Relaxed surfaces of CuAs2S4O8F12 (P21/c)

Miller indices refer to the conventional cell with roughly a = 7.5 Å, b = 13.0 Å, c = 8.9 Å, beta = 104.2°. A slab's termination, or an adsorbate's site, needn't be the most stable one. Unless it was free, the lattice is the bulk crystal's, which may come from another functional.

A (010) slab (4 As, 2 Cu, 24 F, 16 O and 8 S atoms, net moment 2 μB), relaxed in r2SCAN+rVV10:
54
Lattice="7.3957 0 0 -2.3425 8.4019 0 0 0 26.3777" pbc="T T F"
F 3.426 2.117 7
F 5.7 1.114 7.122
O -0.791 6.776 7.334
S -0.775 8.203 7.27
As 4.557 1.74 8.245
F 5.256 3.317 8.159
F 3.838 0.141 8.398
O 0.917 0.521 8.37
O 4.164 6.916 9.103
S 3.909 5.501 9.405
F 3.432 2.324 9.455
O 0.577 3.354 9.475
F 5.654 1.322 9.569
Cu 0.012 0.011 10.035
F -0.596 7.004 10.363
F 1.592 5.912 10.524
O 4.425 5.01 10.642
S 1.187 2.865 10.668
O 0.95 1.447 10.981
F 1.277 8.178 11.429
As 0.508 6.633 11.691
O 4.166 7.941 11.7
F -0.285 5.105 11.892
O 5.721 1.739 12.468
S 5.791 0.334 12.709
F -0.589 7.362 12.802
F 1.631 6.276 12.957
F 2.802 2.075 13.42
F 0.583 3.161 13.576
S 4.62 4.535 13.669
O 4.549 5.94 13.909
F 0.886 0.904 14.486
As 1.68 2.432 14.687
O 5.337 3.74 14.678
F 2.449 3.977 14.948
O -0.221 5.647 15.396
O 5.596 0.809 15.736
S 0.015 7.066 15.71
F 2.763 1.711 15.854
F 0.575 2.803 16.015
Cu -1.159 4.212 16.343
F 4.482 5.523 16.809
F 2.261 6.525 16.922
O -0.594 7.555 16.903
S 5.08 1.3 16.972
O 5.335 2.715 17.274
F 2.667 4.342 17.98
O -0.255 4.722 18.008
As 3.386 5.941 18.133
F 4.085 7.518 18.219
O 0.381 2.575 19.044
S 0.396 4.002 19.108
F 4.529 5.315 19.256
F 2.255 6.318 19.378

A (011) slab (8 As, 4 Cu, 48 F, 32 O and 16 S atoms, net moment 4 μB), relaxed in r2SCAN+rVV10:
108
Lattice="7.3957 0 0 -2.3425 15.2044 0 0 0 28.7271" pbc="T T F"
F 3.51 2.506 7.107
F 5.5 3.924 7.579
O 0.544 1.784 7.666
O 1.299 11.962 8.041
S -1.305 9.482 8.185
F 3.218 4.67 8.279
O -0.747 8.182 8.361
As 4.185 3.271 8.478
S 0.026 1.008 8.744
F 5.12 1.809 8.815
F 3.755 8.787 8.864
F 1.949 7.139 9.183
O -1.037 10.471 9.233
S 1.407 12.759 9.223
F 2.921 2.548 9.501
O 0.358 4.233 9.549
S -0.478 5.429 9.73
F 4.87 3.969 9.949
F 1.645 9.484 9.876
F 3.737 11.995 10.036
F -1.687 13.449 9.968
O 0.304 1.495 10.105
As 2.82 8.195 10.222
O 0.848 12.183 10.45
F 4.021 7.002 10.561
F 3.532 14.343 10.729
Cu 1.256 3.052 10.813
O 0.517 15.153 10.844
Cu -0.027 10.505 10.944
O -0.544 5.949 11.06
As 4.553 13.031 11.192
F 3.666 9.325 11.261
O -0.881 8.846 11.473
O 2.188 4.616 11.553
F 1.86 7.701 11.568
F 5.556 11.662 11.668
F 5.014 1.796 11.921
S 2.759 0.574 12.125
O 2.091 1.878 12.165
F -0.496 3.341 12.247
F -2.012 14.011 12.348
F 3.395 12.559 12.413
O 0.965 10.55 12.635
S 5.711 8.482 12.651
S 2.418 5.12 12.911
F 4.712 3.873 13.216
As 5.787 2.502 13.314
F 6.875 1.157 13.388
O 0.562 12.813 13.509
O 5.6 9.49 13.656
S 1.231 11.56 13.667
O 1.859 4.344 13.973
F 0.814 7.339 14.047
F 4.657 1.69 14.348
F 2.739 8.871 14.38
F 6.581 3.222 14.68
O 5.537 6.218 14.754
O 1.796 1.071 15.071
S 3.822 14.206 15.061
O 4.491 12.953 15.218
F 0.52 9.404 15.339
As 1.609 8.06 15.413
F 2.683 6.688 15.511
S 4.978 5.441 15.816
O 6.431 0.012 16.092
S 1.685 2.079 16.076
F 1.658 13.207 16.315
F -0.33 11.755 16.379
F 0.496 7.221 16.48
O 5.305 8.683 16.562
S 4.636 9.988 16.602
F 2.382 8.766 16.806
F -0.502 14.104 17.059
F 5.536 2.861 17.159
O 5.207 5.946 17.174
O 0.881 1.715 17.254
F 3.73 1.236 17.466
As 0.501 12.735 17.535
O 0.544 4.613 17.667
Cu 0.027 0.057 17.783
Cu 6.14 7.51 17.914
O 4.536 10.613 17.883
F 1.521 11.423 17.998
F 3.375 3.559 18.166
O 4.205 13.583 18.277
As 4.576 2.366 18.505
O -0.304 9.066 18.622
F 1.316 13.771 18.691
F 2.525 6.593 18.778
F -0.656 12.317 18.759
F 5.751 1.077 18.851
S 0.478 5.133 18.997
O -0.358 6.328 19.178
F 4.475 8.014 19.226
O 1.037 0.09 19.494
F 5.447 3.422 19.544
S 3.646 13.007 19.504
F 3.641 1.774 19.863
F 2.276 8.752 19.913
S -0.026 9.553 19.983
As 3.211 7.29 20.249
O 0.747 2.38 20.366
F 4.177 5.892 20.448
S 1.305 1.079 20.542
O 3.754 13.804 20.686
F 1.896 6.638 21.148
O -0.544 8.778 21.062
F 3.886 8.056 21.62

A (001) slab (8 As, 4 Cu, 48 F, 32 O and 16 S atoms, net moment 4 μB), relaxed in r2SCAN+rVV10:
108
Lattice="7.3957 0 0 0 12.6721 0 0 0 33.4374" pbc="T T F"
F 2.445 10.886 7.106
O 6.895 11.517 7.178
S 6.444 0.156 7.501
F 4.129 12.359 8.096
F 4.352 9.905 8.37
As 3.101 11.046 8.676
O 1.511 2.687 8.774
O 6.688 0.634 8.872
F 1.899 12.31 9.047
F 2.041 9.87 9.328
O 6.641 10.801 10.104
S 1.54 2.713 10.202
F 3.771 11.323 10.285
Cu 0.183 12.481 10.411
F 3.876 1.618 10.534
O 0.978 1.557 10.902
S 5.801 9.982 10.99
O 5.548 6.778 11.176
F 5.729 2.99 11.358
F 0.764 8.383 11.381
F 5.788 0.539 11.647
S 4.874 5.687 11.806
F 2.578 6.811 11.947
O 1.11 11.655 11.921
As 4.666 1.813 12.077
F 2.876 9.219 12.417
O 5.746 10.405 12.355
F 3.532 3.053 12.496
F 3.615 0.615 12.78
As 1.674 8.036 12.802
O 0.506 3.881 12.914
O 5.161 5.481 13.231
F 0.502 6.781 13.231
S 1.346 12.015 13.323
F 5.478 1.998 13.6
F 0.747 9.193 13.689
O 0.743 0.559 13.772
O 5.38 8.087 14.163
S 0.374 3.647 14.317
F 2.551 7.642 14.267
Cu 6.214 6.386 14.627
F 2.586 4.821 14.843
S 4.607 9.068 14.94
O 7.063 4.686 15.081
O 4.466 12.159 15.417
F 7.104 10.811 15.519
F 4.481 3.504 15.682
S 3.875 0.683 15.93
F 4.451 5.952 15.981
O 7.179 7.293 16.084
O 4.509 8.814 16.343
As 3.371 4.621 16.39
F 1.613 12.123 16.353
F 1.611 9.681 16.655
F 2.271 3.345 16.782
As 0.511 10.957 17.047
O 6.768 2.478 17.095
F 2.269 5.787 17.084
O 4.099 0.957 17.354
S 0.007 7.019 17.508
F 6.827 12.288 17.457
F 6.797 9.84 17.756
F 4.173 4.475 17.918
O 6.812 5.823 18.02
O 4.215 11.022 18.356
S 6.671 2.732 18.497
F 1.296 11.157 18.594
Cu 5.064 0.05 18.81
S 3.508 9.983 19.12
F 1.331 1.306 19.171
O 5.898 1.751 19.275
F 3.135 2.857 19.748
O 3.139 6.895 19.665
F 5.8 8.334 19.838
S 2.536 5.679 20.115
F 3.38 0.445 20.207
O 6.117 11.817 20.207
O 3.376 10.217 20.523
As 2.208 1.7 20.635
F 0.267 6.951 20.657
F 0.35 9.389 20.942
F 1.006 2.883 21.02
O 5.532 4.069 21.083
As 6.612 8.149 21.361
F 1.304 0.475 21.491
O 2.772 5.319 21.516
S 6.404 12.023 21.631
F 5.489 6.875 21.79
F 3.118 2.047 22.056
F 5.548 9.326 22.08
O 5.73 0.442 22.262
S 5.477 3.646 22.448
O 2.904 7.893 22.535
F 0.006 7.954 22.903
Cu 3.699 6.145 23.027
F 0.111 4.987 23.152
S 2.342 9.05 23.235
O 4.637 4.465 23.334
F 1.841 3.534 24.109
F 1.983 5.974 24.39
O 4.59 6.97 24.566
O 2.371 9.023 24.664
As 0.781 4.71 24.762
F 6.926 3.569 25.067
F 7.148 6.023 25.341
S 4.834 6.492 25.937
F 1.437 4.55 26.331
O 4.382 5.181 26.259

A (021) slab (12 As, 6 Cu, 72 F, 48 O and 24 S atoms, net moment 6 μB), relaxed in r2SCAN+rVV10 with the first 113 atoms held:
162
Lattice="7.3957 0 0 2.7107 21.0463 0 0 0 33.4642" pbc="T T F"
F 5.625 13.017 11.478
O 0.606 3.016 11.647
O 0.961 0.588 11.701
O 2.219 16.745 11.669
F 4.486 18.498 11.715
O 6.716 6.831 12.129
S 1.187 1.9 12.322
S 8.538 19.661 12.444
O 2.921 12.164 12.495
Cu 3.882 13.877 12.617
O 4.843 15.59 12.738
S 6.622 8.093 12.789
S 3.866 4.809 12.911
O 8.443 20.924 13.105
O 4.092 6.121 13.532
F 3.278 9.256 13.518
O 4.448 3.692 13.586
O 5.545 11.01 13.564
F 2.139 14.737 13.755
S 5.069 16.548 13.829
F 7.638 13.189 13.924
F 5.522 20.633 14.016
F 1.573 4.409 14.052
F 1.413 7.776 14.125
O 5.917 8.097 14.08
F 8.467 10.214 14.094
O 4.746 13.234 14.245
F 3.586 19.083 14.184
F 7.362 15.561 14.527
F 6.797 5.377 14.632
S 5.45 11.992 14.596
F 7.1 2.938 14.661
F 0.604 0.404 14.778
As 2.2 9.15 14.858
As 8.424 14.272 15.044
Cu 5.053 6.708 15.146
O 4.488 16.206 15.088
O 8.33 18.257 15.204
As 4.393 20.191 15.248
As 7.907 4.266 15.434
F 2.107 13.013 15.514
F 3.007 10.478 15.631
S 4.656 1.425 15.696
F 3.31 8.04 15.66
F 5.455 18.902 15.765
O 5.361 0.183 16.047
F 9.231 15.38 16.108
F 1.64 3.202 16.198
O 4.189 5.32 16.212
F 1.297 5.641 16.167
F 8.533 9.008 16.24
F 7.296 13.83 16.277
F 2.469 0.228 16.368
S 7.748 17.915 16.463
F 3.283 19.725 16.537
O 4.561 2.406 16.728
O 5.659 9.724 16.706
F 6.828 4.16 16.774
O 6.014 7.296 16.76
O 4.374 13.539 17.188
S 6.241 8.608 17.381
S 3.485 5.323 17.503
O 7.974 18.872 17.554
Cu 8.935 20.585 17.675
O 7.185 1.252 17.797
S 4.279 14.801 17.848
S 1.523 11.517 17.97
O 3.39 6.586 18.163
O 2.105 10.4 18.645
O 1.75 12.829 18.591
F 8.332 15.965 18.577
O 3.202 17.718 18.623
F 4.481 0.399 18.814
S 7.412 2.21 18.887
F 5.295 19.897 18.982
F 7.864 6.295 19.074
F 6.626 11.117 19.111
O 3.575 14.805 19.139
F 5.928 4.745 19.243
F 6.467 14.484 19.184
F 6.124 16.922 19.153
O 9.799 19.942 19.304
F 2.309 1.223 19.586
F 4.757 9.647 19.72
F 4.454 12.085 19.691
S 3.108 18.7 19.655
F 5.657 7.112 19.837
As 7.253 15.859 19.917
O 6.83 1.868 20.147
As 6.082 20.98 20.103
Cu 2.711 13.416 20.205
O 3.276 3.919 20.263
As 6.735 5.853 20.307
As 5.564 10.974 20.493
F 7.16 19.721 20.573
F 8.363 14.748 20.719
F 8.06 17.186 20.69
F 7.798 4.564 20.824
S 2.313 8.133 20.755
O 3.018 6.891 21.106
F 4.178 1.042 21.167
F 6.35 12.349 21.226
F 6.693 9.911 21.257
O 1.847 12.028 21.271
F 6.191 15.716 21.299
F 4.953 20.538 21.335
F 7.522 6.936 21.427
S 2.695 3.577 21.522
F 5.625 5.387 21.596
O 2.219 9.115 21.787
F 4.486 10.868 21.833
O 3.671 14.004 21.819
O 3.316 16.433 21.765
O 1.543 0.32 6.972
S 1.563 1.501 7.778
S 8.808 19.152 7.904
F 5.662 2.661 8.457
O 9.394 18.004 8.512
O 9.104 20.457 8.507
F 3.809 1.114 8.924
F 6.547 18.759 8.919
F 3.392 3.53 8.99
O 0.883 1.424 9.073
F 8.141 13.671 9.147
F 6.197 12.13 9.251
F 5.841 14.563 9.563
F 4.721 17.261 9.614
F 4.386 19.7 9.554
As 4.539 2.489 9.748
Cu 7.39 0.011 10.109
O 3.243 11.557 10.125
As 6.85 13.36 10.244
As 5.531 18.591 10.342
F 5.648 1.371 10.548
F 5.243 3.813 10.608
S 2.278 15.743 10.652
O 3.03 14.524 10.985
F 6.321 19.988 11.036
F 3.435 2.235 11.085
F 7.836 12.136 11.069
F 6.704 17.568 11.088
O 9.238 19.66 11.151
F 7.532 14.558 11.345
S 2.646 11.244 11.381
S 3.952 15.326 22.393
O 2.937 4.522 22.622
S 8.543 11.937 22.554
Cu 3.882 6.25 22.748
O 4.938 7.907 22.807
O 8.535 13.114 23.364
O 5.418 3.35 23.842
F 2.124 7.016 23.835
S 5.266 8.912 23.825
F 7.667 5.407 24.025
O 4.786 5.67 24.385
F 7.337 7.762 24.623
S 5.448 4.422 24.787
O 4.499 8.88 25.028
As 1.053 6.508 25.161
F 2.169 5.259 25.566
F 1.817 7.625 26.202
F 7.329 6.015 26.373
